Relaxed point defects in Bi2S2Se (Pnma)

Each is one defect in a periodic cell, named by the atoms that it adds and removes. Nearby atoms may have rearranged, and its site needn't be the most stable one. Unless it was free, the lattice is the bulk crystal's, which may come from another functional.

Bi in place of one S atom (Bi25S23Se12, charge -1), loosely relaxed in r2SCAN:
60
Lattice="0 0 11.2788 11.877 0 0 0 12.1404 0" pbc="T T T"
Bi 1.882 3.051 0.285
Bi 1.855 7.09 0.284
Bi 1.855 11.13 0.291
Bi 7.63 3.009 0.541
S 7.315 7.091 0.663
S 7.323 11.047 0.655
S 11.389 3.034 1.385
S 11.368 7.103 1.401
S 11.373 11.122 1.405
Bi 6.02 0.885 1.904
Bi 6.015 5.125 1.924
Bi 6.119 9.08 1.961
Se 2.578 1.001 2.173
Se 2.571 5.078 2.174
Se 2.61 9.106 2.18
Se 8.408 0.963 3.529
Se 8.401 5.092 3.536
Se 8.472 9.097 3.532
Bi 0.176 1.024 3.661
Bi 0.165 5.103 3.669
Bi 0.231 9.134 3.684
S 5.339 3.027 4.246
S 5.376 7.136 4.33
S 5.38 11.067 4.332
S 1.369 3.07 4.887
S 1.406 7.104 4.982
S 1.409 11.162 4.98
Bi 7.679 3.019 5.339
Bi 7.723 7.066 5.405
Bi 7.724 11.108 5.399
Bi 4.084 1.025 6.02
Bi 4.076 5.047 6.016
Bi 4.117 9.107 6.014
S 10.552 0.992 6.23
S 10.545 5.053 6.226
S 10.523 9.082 6.225
S 6.426 1.015 7.174
S 6.422 5.052 7.167
S 6.412 9.103 7.249
Bi 11.829 3.02 7.479
Bi 11.705 7.067 7.514
Bi 11.704 11.108 7.516
Se 3.194 3.034 7.792
Se 3.329 7.068 7.876
Se 3.328 11.144 7.882
Se 9.429 3.04 8.991
Se 9.3 7.087 9.05
Se 9.305 11.126 9.045
Bi 5.748 3.045 9.382
Bi 5.709 7.087 9.379
Bi 5.704 11.125 9.379
S 0.66 1.005 9.748
S 0.648 5.06 9.763
S 0.548 9.109 9.793
S 4.499 1.036 10.679
S 4.478 5.071 10.68
S 4.503 9.113 10.686
Bi 10.179 1.01 10.861
Bi 10.16 5.056 10.87
Bi 10.089 9.102 10.912

Bi in place of one Se atom (Bi25S24Se11, charge -1), loosely relaxed in r2SCAN:
60
Lattice="0 0 11.2788 11.877 0 0 0 12.1404 0" pbc="T T T"
Bi 1.867 3.06 0.306
Bi 1.813 7.09 0.322
Bi 1.867 11.118 0.307
S 7.289 3.048 0.6
S 7.282 7.05 0.612
S 7.288 11.052 0.607
S 11.342 7.084 1.447
S 11.398 3.031 1.456
S 11.396 11.149 1.451
Bi 6.092 5.044 1.9
Bi 6.09 9.069 1.902
Bi 6.111 0.986 1.954
Se 2.66 1.015 2.155
Se 2.577 5.073 2.203
Se 2.569 9.1 2.202
Bi 8.8 0.997 3.294
Se 8.474 5.102 3.459
Se 8.473 9.041 3.46
Bi 0.293 1.041 3.71
Bi 0.185 5.083 3.722
Bi 0.179 9.134 3.726
S 5.444 3.037 4.219
S 5.353 7.076 4.21
S 5.445 11.115 4.216
S 1.407 3.114 5.021
S 1.356 7.113 5.013
S 1.406 11.097 5.024
Bi 7.84 3.027 5.284
Bi 7.679 7.067 5.337
Bi 7.838 11.103 5.288
Bi 4.207 1.021 5.966
Bi 4.097 5.051 5.987
Bi 4.095 9.124 5.982
S 10.567 0.99 6.29
S 10.481 5.033 6.272
S 10.47 9.094 6.278
S 6.502 1.005 7.133
S 6.374 5.149 7.199
S 6.374 9.023 7.191
Bi 11.707 3.031 7.577
Bi 11.648 7.062 7.564
Bi 11.705 11.094 7.57
Se 3.353 3.016 7.815
Se 3.241 7.086 7.825
Se 3.356 11.152 7.814
Se 9.312 3.034 9.095
Se 9.266 7.082 9.113
Se 9.313 11.136 9.104
Bi 5.634 7.092 9.286
Bi 5.731 3.056 9.356
Bi 5.724 11.133 9.352
S 0.572 1.018 9.821
S 0.526 5.065 9.834
S 0.528 9.097 9.839
S 4.533 1.032 10.596
S 4.469 5.036 10.666
S 4.461 9.16 10.666
Bi 10.115 1.013 10.955
Bi 10.063 5.052 10.968
Bi 10.064 9.107 10.967
